Relaxed structures from a DFT study of Si on C's site next to vanadium (V, which isn't a vacancy) on Si's site in SiC (P63mc); 4H polytype

They can include metastable forms, forms that only their symmetry keeps from distorting, and reference structures, such as a clean host or a free molecule. Many lattices were held, and may come from another functional. Learned potentials proposed many of the starting structures, and made any amorphous part.

A supercell with the defect (47 C, 48 Si and 1 V atoms, charge +1), relaxed in HSE06:
96
Lattice="9.2337 5.3311 0 -9.2337 5.3311 0 0 5.3311 10.0772" pbc="T T T"
Si 1.58 2.655 0.011
Si 4.616 2.666 0.001
Si -6.152 5.329 0.002
Si 3.073 5.329 0.001
Si 6.125 5.298 0.01
Si -3.09 5.376 0.011
Si 0.012 5.377 0.011
Si -1.539 8.003 0
Si 1.537 7.998 0.001
Si 4.574 7.986 0.012
Si 0.029 10.629 0.01
Si -1.538 2.665 1.566
C 1.611 2.667 1.891
C -6.152 5.328 1.89
C 3.074 5.328 1.889
C 6.121 5.265 1.895
C -3.115 5.394 1.895
C 0.037 5.396 1.895
C -4.617 7.995 1.889
C -1.54 8.001 1.893
C 1.538 7.996 1.889
C 4.544 7.998 1.891
C 0.033 10.597 1.895
Si 0.165 1.683 2.548
Si -4.622 4.443 2.523
Si 1.544 4.444 2.523
Si 4.59 4.413 2.522
Si -1.538 4.632 2.549
Si 5.991 7.013 2.548
Si -6.119 7.099 2.521
Si -3.089 7.145 2.525
Si 0.011 7.146 2.525
Si 3.042 7.099 2.52
Si 1.566 9.744 2.522
Si -1.539 9.767 2.528
C 1.54 4.438 4.413
C -1.538 4.466 4.428
C -6.15 7.101 4.413
C -3.077 7.115 4.429
C 0.001 7.116 4.429
C 3.075 7.1 4.412
C 6.136 7.099 4.424
C -4.623 9.768 4.417
C -1.538 9.775 4.43
C 1.546 9.768 4.417
C 4.617 9.769 4.413
C 0.023 12.43 4.424
Si -3.089 5.333 5.033
Si 0.011 5.333 5.033
Si 3.075 5.329 5.038
Si -7.684 7.996 5.041
Si -4.626 7.995 5.032
Si -1.539 7.999 5.042
Si 1.549 7.995 5.032
Si 4.607 7.995 5.041
Si 7.696 7.997 5
Si -3.087 10.663 5.034
Si 0.01 10.663 5.034
Si 3.081 10.66 5.038
C 0.019 5.319 6.917
C -4.638 7.99 6.919
C 1.56 7.99 6.918
C 4.613 7.997 6.923
C 6.136 10.65 6.916
C -6.157 10.662 6.927
C -3.084 10.68 6.918
C 0.004 10.681 6.917
C 3.077 10.662 6.927
C -1.539 13.328 6.905
C 1.542 13.329 6.923
C -1.539 7.996 6.995
Si -1.54 6.131 7.505
Si -3.155 8.929 7.509
Si 0.077 8.93 7.509
Si 1.545 6.217 7.561
Si -6.171 8.891 7.561
Si 3.091 8.891 7.561
Si 6.151 8.87 7.551
Si 4.608 11.548 7.561
Si -4.629 11.562 7.558
Si -1.54 11.561 7.552
Si 1.548 11.563 7.558
Si 0.002 14.202 7.551
V -1.539 7.996 9.346
C -1.54 6.096 9.422
C -3.182 8.946 9.428
C 0.105 8.948 9.426
C 3.093 8.889 9.449
C 6.149 8.869 9.444
C -4.628 11.563 9.448
C 1.548 11.566 9.448
C 0.004 14.201 9.445
C 1.539 6.219 9.455
C -6.172 8.889 9.451
C 4.614 11.55 9.455
C -1.54 11.557 9.45

A supercell with the defect (47 C, 48 Si and 1 V atoms, charge +1), relaxed in PBEsol:
96
Lattice="9.2337 5.3311 0 -9.2337 5.3311 0 0 5.3311 10.0772" pbc="T T T"
Si 1.578 2.656 0.01
Si 4.616 2.666 0.003
Si -6.152 5.329 0.002
Si 3.073 5.328 0.001
Si 6.128 5.298 0.009
Si -3.09 5.373 0.011
Si 0.012 5.375 0.01
Si -1.539 8.002 0
Si 1.537 7.998 0.003
Si 4.576 7.987 0.011
Si 0.026 10.631 0.009
Si -1.537 2.666 1.521
C 1.605 2.669 1.892
C -6.154 5.329 1.89
C 3.075 5.329 1.889
C 6.126 5.269 1.895
C -3.115 5.389 1.896
C 0.037 5.391 1.896
C -4.617 7.995 1.89
C -1.54 8 1.893
C 1.537 7.996 1.891
C 4.549 8 1.89
C 0.027 10.601 1.896
Si -4.622 4.443 2.523
Si 1.545 4.444 2.523
Si 4.591 4.416 2.522
Si -6.122 7.099 2.521
Si -3.087 7.143 2.527
Si 0.008 7.145 2.527
Si 3.045 7.099 2.52
Si 1.564 9.747 2.523
Si -1.539 9.766 2.529
Si 0.155 1.689 2.551
Si -1.538 4.622 2.553
Si 6 7.019 2.552
C 1.542 4.438 4.413
C -1.538 4.464 4.43
C -6.152 7.102 4.412
C -3.076 7.115 4.431
C 0 7.115 4.43
C 3.076 7.1 4.411
C 6.138 7.102 4.426
C -4.621 9.769 4.416
C -1.538 9.773 4.433
C 1.545 9.769 4.417
C 4.616 9.769 4.413
C 0.021 12.432 4.426
Si -3.09 5.332 5.033
Si 0.012 5.333 5.033
Si 3.076 5.33 5.038
Si -7.684 7.997 5.042
Si -4.626 7.996 5.032
Si 1.55 7.995 5.031
Si 4.607 7.996 5.042
Si 7.696 7.998 5.004
Si -3.086 10.664 5.035
Si 0.009 10.663 5.035
Si 3.08 10.661 5.039
Si -1.538 7.998 5.051
C 0.022 5.318 6.916
C -4.641 7.988 6.917
C 1.563 7.988 6.916
C 4.613 7.997 6.923
C 6.132 10.648 6.915
C -6.156 10.662 6.927
C -3.083 10.683 6.918
C 0.003 10.684 6.917
C 3.076 10.662 6.928
C -1.539 13.329 6.907
C 1.541 13.329 6.924
C -1.539 7.995 7.007
Si -1.541 6.122 7.509
Si -3.162 8.932 7.512
Si 0.085 8.934 7.513
Si 1.546 6.217 7.562
Si -6.172 8.891 7.562
Si 3.091 8.891 7.563
Si 6.151 8.87 7.553
Si 4.607 11.548 7.563
Si -4.629 11.563 7.56
Si -1.54 11.563 7.555
Si 1.548 11.564 7.56
Si 0.002 14.201 7.554
V -1.539 7.996 9.306
C -1.54 6.083 9.414
C 6.148 8.867 9.446
C -3.19 8.95 9.423
C 0.114 8.953 9.42
C -4.629 11.564 9.45
C 1.55 11.567 9.45
C 0.005 14.199 9.446
C 1.538 6.22 9.456
C -6.173 8.889 9.452
C 3.094 8.889 9.451
C 4.615 11.55 9.456
C -1.54 11.556 9.452

A supercell with the defect (47 C, 48 Si and 1 V atoms, charge +1), relaxed in RPBE:
96
Lattice="9.2337 5.3311 0 -9.2337 5.3311 0 0 5.3311 10.0772" pbc="T T T"
Si 1.58 2.657 0.01
Si 4.616 2.666 0.002
Si -6.153 5.329 0.002
Si 3.074 5.329 0.001
Si 6.127 5.297 0.009
Si -3.091 5.375 0.01
Si 0.013 5.376 0.01
Si -1.539 8.002 0
Si 1.537 7.998 0.003
Si 4.575 7.987 0.011
Si 0.026 10.629 0.009
Si -1.537 2.666 1.542
C 1.606 2.669 1.891
C -6.153 5.328 1.89
C 3.074 5.329 1.889
C 6.126 5.268 1.895
C -3.115 5.389 1.896
C 0.037 5.391 1.896
C -4.617 7.995 1.89
C -1.54 8 1.893
C 1.537 7.996 1.891
C 4.548 8 1.89
C 0.028 10.599 1.895
Si -4.622 4.443 2.523
Si 1.545 4.444 2.523
Si 4.59 4.416 2.523
Si -6.121 7.098 2.522
Si -3.087 7.144 2.527
Si 0.008 7.145 2.527
Si 3.045 7.099 2.521
Si 1.565 9.746 2.523
Si -1.539 9.766 2.529
Si 0.158 1.687 2.551
Si -1.538 4.624 2.553
Si 5.998 7.017 2.551
C 1.541 4.438 4.413
C -1.538 4.464 4.43
C -6.152 7.101 4.412
C -3.076 7.115 4.43
C 0 7.115 4.43
C 3.076 7.1 4.411
C 6.138 7.102 4.426
C -4.622 9.769 4.416
C -1.538 9.774 4.432
C 1.545 9.769 4.417
C 4.616 9.769 4.412
C 0.021 12.431 4.425
Si -3.09 5.333 5.033
Si 0.012 5.333 5.033
Si 3.076 5.33 5.038
Si -7.684 7.997 5.042
Si -4.626 7.996 5.031
Si -1.538 7.998 5.048
Si 1.549 7.995 5.031
Si 4.607 7.996 5.041
Si 7.696 7.998 5.002
Si -3.086 10.663 5.034
Si 0.009 10.663 5.034
Si 3.08 10.66 5.039
C 0.022 5.318 6.916
C -4.641 7.988 6.917
C 1.563 7.988 6.916
C 4.613 7.997 6.923
C 6.132 10.648 6.915
C -6.156 10.662 6.927
C -3.083 10.684 6.917
C 0.003 10.684 6.917
C 3.076 10.662 6.928
C -1.539 13.329 6.906
C 1.542 13.329 6.924
C -1.539 7.995 7
Si -1.541 6.123 7.507
Si -3.16 8.932 7.511
Si 0.084 8.933 7.511
Si 1.545 6.217 7.562
Si -6.172 8.891 7.562
Si 3.091 8.891 7.563
Si 6.151 8.87 7.553
Si 4.607 11.548 7.562
Si -4.629 11.563 7.559
Si -1.54 11.562 7.554
Si 1.548 11.564 7.56
Si 0.002 14.201 7.553
V -1.539 7.996 9.326
C -1.54 6.077 9.415
C 6.148 8.866 9.445
C -3.197 8.954 9.423
C 0.12 8.957 9.42
C -4.63 11.565 9.449
C 1.55 11.568 9.449
C 0.005 14.198 9.446
C 1.538 6.22 9.455
C -6.174 8.89 9.452
C 3.095 8.89 9.45
C -1.54 11.555 9.451
C 4.615 11.55 9.455

A supercell with the defect (47 C, 48 Si and 1 V atoms, charge +1), relaxed in r2SCAN:
96
Lattice="9.2337 5.3311 0 -9.2337 5.3311 0 0 5.3311 10.0772" pbc="T T T"
Si 1.58 2.658 0.009
Si 4.616 2.665 0.001
Si -6.153 5.328 0.001
Si 3.074 5.328 0
Si 6.126 5.297 0.008
Si -3.092 5.374 0.008
Si 0.014 5.376 0.008
Si 1.536 7.997 0.001
Si 4.574 7.988 0.009
Si 0.027 10.629 0.008
Si -1.537 2.666 1.567
C 1.608 2.668 1.89
C -6.153 5.329 1.889
C 3.074 5.329 1.888
C 6.123 5.267 1.893
C -3.116 5.392 1.894
C 0.038 5.393 1.893
C -4.617 7.996 1.889
C -1.54 7.999 1.892
C 1.538 7.996 1.889
C 4.546 7.999 1.889
C 0.031 10.599 1.894
Si -4.623 4.443 2.522
Si 1.546 4.444 2.522
Si 4.591 4.415 2.521
Si -6.121 7.1 2.521
Si -3.089 7.143 2.525
Si 0.011 7.144 2.524
Si 3.044 7.1 2.52
Si 1.564 9.746 2.522
Si -1.539 9.765 2.526
Si 0.163 1.684 2.553
Si -1.538 4.632 2.553
Si 5.993 7.014 2.553
C 1.541 4.438 4.412
C -1.538 4.467 4.43
C -6.15 7.101 4.413
C -3.077 7.115 4.429
C 0.001 7.115 4.428
C 3.075 7.1 4.412
C 6.136 7.1 4.427
C -4.622 9.768 4.416
C -1.538 9.773 4.43
C 1.546 9.767 4.416
C 4.617 9.768 4.412
C 0.023 12.43 4.427
Si -3.09 5.333 5.034
Si 0.013 5.333 5.034
Si 3.076 5.328 5.037
Si -7.682 7.996 5.042
Si -4.625 7.995 5.032
Si -1.538 7.998 5.044
Si 1.549 7.994 5.032
Si 4.606 7.995 5.042
Si 7.696 7.998 5.003
Si -3.087 10.662 5.035
Si 0.01 10.661 5.035
Si 3.081 10.659 5.038
C 0.019 5.319 6.917
C -4.639 7.99 6.918
C 1.561 7.99 6.917
C 4.613 7.998 6.923
C 6.135 10.65 6.916
C -6.157 10.662 6.926
C -3.084 10.681 6.918
C 0.005 10.682 6.917
C 3.078 10.662 6.926
C -1.539 13.329 6.906
C 1.542 13.33 6.924
C -1.539 7.996 7
Si -1.541 6.13 7.509
Si -3.156 8.93 7.511
Si 0.078 8.931 7.512
Si 1.546 6.217 7.56
Si -6.172 8.892 7.561
Si 3.092 8.891 7.561
Si 6.151 8.871 7.553
Si 4.607 11.548 7.561
Si -4.63 11.563 7.558
Si -1.54 11.561 7.551
Si 1.55 11.564 7.558
Si 0.002 14.202 7.553
C -1.54 6.083 9.416
V -1.539 7.997 9.354
C 3.095 8.89 9.449
C 6.148 8.867 9.445
C -3.192 8.952 9.422
C 0.115 8.954 9.42
C -4.629 11.564 9.448
C -1.54 11.555 9.449
C 1.55 11.567 9.448
C 0.004 14.199 9.446
C 1.538 6.22 9.454
C -6.174 8.889 9.451
C 4.614 11.55 9.454
Si -1.539 13.332 10.076
